Relaxed structures: Hf3MoRu2

Films of Hf3MoRu2 with (110) faces were cut to different thicknesses. Each has the bulk's composition, and bare surfaces. The in-plane lattice was held at the bulk's, and all atoms relaxed.

Hf3MoRu2 (P4/mmm), relaxed in PBEsol:
{"group": "P4/mmm", "cell": {"a": 3.217, "c": 9.798}, "sites": [["Hf", "1a", 0, 0, 0], ["Hf", "2g", 0, 0, 0.329], ["Mo", "1d", 0.5, 0.5, 0.5], ["Ru", "2h", 0.5, 0.5, 0.1623]]}

The (110) surface of Hf3MoRu2 (P4/mmm), 4.5 Å film, relaxed in r2SCAN:
12
Lattice="9.8814 0 0 0 4.5801 0 0 0 15.2748" pbc="T T F"
Hf 3.061 2.29 6.416
Hf 6.82 2.29 6.416
Hf 0 2.29 6.502
Ru 1.612 0 6.67
Ru 8.269 0 6.67
Mo 4.941 0 6.978
Mo 4.941 2.29 8.297
Ru 1.612 2.29 8.605
Ru 8.269 2.29 8.605
Hf 0 0 8.773
Hf 3.061 0 8.858
Hf 6.82 0 8.858

The (110) surface of Hf3MoRu2 (P4/mmm), 4.5 Å film, relaxed in PBEsol:
12
Lattice="9.7982 0 0 0 4.5496 0 0 0 15.2748" pbc="T T F"
Hf 3.056 2.275 6.413
Hf 6.742 2.275 6.413
Hf 0 2.275 6.506
Ru 1.605 0 6.683
Ru 8.193 0 6.683
Mo 4.899 0 6.972
Mo 4.899 2.275 8.303
Ru 1.605 2.275 8.592
Ru 8.193 2.275 8.592
Hf 0 0 8.769
Hf 3.056 0 8.861
Hf 6.742 0 8.861

The (110) surface of Hf3MoRu2 (P4/mmm), 6.8 Å film, relaxed in r2SCAN:
18
Lattice="9.8814 0 0 0 4.5801 0 0 0 17.5497" pbc="T T F"
Mo 4.941 0 6.393
Hf 0 2.29 6.503
Hf 3.252 2.29 6.529
Hf 6.63 2.29 6.529
Ru 1.664 0 6.638
Ru 8.218 0 6.638
Hf 0 0 8.775
Hf 3.266 0 8.775
Hf 6.616 0 8.775
Ru 1.6 2.29 8.775
Mo 4.941 2.29 8.775
Ru 8.281 2.29 8.775
Ru 1.664 0 10.912
Ru 8.218 0 10.912
Hf 0 2.29 11.047
Hf 3.252 2.29 11.02
Hf 6.63 2.29 11.02
Mo 4.941 0 11.156

The (110) surface of Hf3MoRu2 (P4/mmm), 6.8 Å film, relaxed in PBEsol:
18
Lattice="9.7982 0 0 0 4.5496 0 0 0 17.5497" pbc="T T F"
Mo 4.899 0 6.492
Hf 0 2.275 6.507
Hf 3.212 2.275 6.521
Hf 6.586 2.275 6.521
Ru 1.642 0 6.651
Ru 8.156 0 6.651
Hf 0 0 8.775
Hf 3.229 0 8.775
Hf 6.569 0 8.775
Ru 1.591 2.275 8.775
Mo 4.899 2.275 8.775
Ru 8.208 2.275 8.775
Ru 1.642 0 10.899
Ru 8.156 0 10.899
Hf 0 2.275 11.043
Hf 3.212 2.275 11.028
Hf 6.586 2.275 11.028
Mo 4.899 0 11.058

The (110) surface of Hf3MoRu2 (P4/mmm), 9.1 Å film, relaxed in r2SCAN:
24
Lattice="9.8814 0 0 0 4.5801 0 0 0 19.8245" pbc="T T F"
Mo 4.941 0 6.451
Hf 0 2.29 6.502
Hf 3.224 2.29 6.524
Hf 6.658 2.29 6.524
Ru 1.657 0 6.637
Ru 8.224 0 6.637
Mo 4.941 2.29 8.739
Hf 0 0 8.764
Hf 3.258 0 8.765
Hf 6.623 0 8.765
Ru 1.603 2.29 8.757
Ru 8.278 2.29 8.757
Ru 1.603 0 11.067
Mo 4.941 0 11.086
Ru 8.278 0 11.067
Hf 0 2.29 11.061
Hf 3.258 2.29 11.059
Hf 6.623 2.29 11.059
Ru 1.657 2.29 13.188
Ru 8.224 2.29 13.188
Hf 0 0 13.322
Hf 3.224 0 13.3
Hf 6.658 0 13.3
Mo 4.941 2.29 13.373

The (110) surface of Hf3MoRu2 (P4/mmm), 9.1 Å film, relaxed in PBEsol:
24
Lattice="9.7982 0 0 0 4.5496 0 0 0 19.8245" pbc="T T F"
Mo 4.899 0 6.523
Hf 0 2.275 6.514
Hf 3.196 2.275 6.534
Hf 6.602 2.275 6.534
Ru 1.643 0 6.663
Ru 8.155 0 6.663
Mo 4.899 2.275 8.739
Hf 0 0 8.771
Hf 3.23 0 8.776
Hf 6.568 0 8.776
Ru 1.593 2.275 8.76
Ru 8.205 2.275 8.76
Hf 3.23 2.275 11.048
Hf 6.568 2.275 11.048
Ru 1.593 0 11.065
Mo 4.899 0 11.085
Ru 8.205 0 11.065
Hf 0 2.275 11.053
Ru 1.643 2.275 13.161
Ru 8.155 2.275 13.161
Hf 0 0 13.311
Hf 3.196 0 13.291
Hf 6.602 0 13.291
Mo 4.899 2.275 13.301

The (110) surface of Hf3MoRu2 (P4/mmm), 11.4 Å film, relaxed in r2SCAN:
30
Lattice="9.8814 0 0 0 4.5801 0 0 0 22.0993" pbc="T T F"
Mo 4.941 0 6.486
Hf 0 2.29 6.49
Hf 3.218 2.29 6.504
Hf 6.664 2.29 6.504
Ru 1.642 0 6.631
Ru 8.24 0 6.631
Mo 4.941 2.29 8.719
Hf 0 0 8.764
Hf 3.255 0 8.761
Hf 6.627 0 8.761
Ru 1.604 2.29 8.755
Ru 8.277 2.29 8.755
Ru 1.604 0 11.05
Mo 4.941 0 11.05
Ru 8.277 0 11.05
Hf 0 2.29 11.05
Hf 3.262 2.29 11.05
Hf 6.619 2.29 11.05
Hf 0 0 13.336
Hf 3.255 0 13.338
Hf 6.627 0 13.338
Ru 1.604 2.29 13.344
Ru 8.277 2.29 13.344
Mo 4.941 2.29 13.381
Ru 1.642 0 15.468
Ru 8.24 0 15.468
Mo 4.941 0 15.614
Hf 0 2.29 15.61
Hf 3.218 2.29 15.596
Hf 6.664 2.29 15.596

The (110) surface of Hf3MoRu2 (P4/mmm), 11.4 Å film, relaxed in PBEsol:
30
Lattice="9.7982 0 0 0 4.5496 0 0 0 22.0993" pbc="T T F"
Hf 0 2.275 6.498
Hf 3.18 2.275 6.516
Hf 6.619 2.275 6.516
Mo 4.899 0 6.596
Ru 1.627 0 6.664
Ru 8.171 0 6.664
Mo 4.899 2.275 8.707
Hf 0 0 8.773
Hf 3.219 0 8.786
Hf 6.58 0 8.786
Ru 1.593 2.275 8.766
Ru 8.205 2.275 8.766
Ru 1.593 0 11.05
Mo 4.899 0 11.05
Ru 8.205 0 11.05
Hf 0 2.275 11.05
Hf 3.234 2.275 11.05
Hf 6.564 2.275 11.05
Hf 0 0 13.326
Hf 3.219 0 13.314
Hf 6.58 0 13.314
Ru 1.593 2.275 13.333
Ru 8.205 2.275 13.333
Mo 4.899 2.275 13.393
Ru 1.627 0 15.436
Ru 8.171 0 15.436
Mo 4.899 0 15.503
Hf 0 2.275 15.602
Hf 3.18 2.275 15.583
Hf 6.619 2.275 15.583
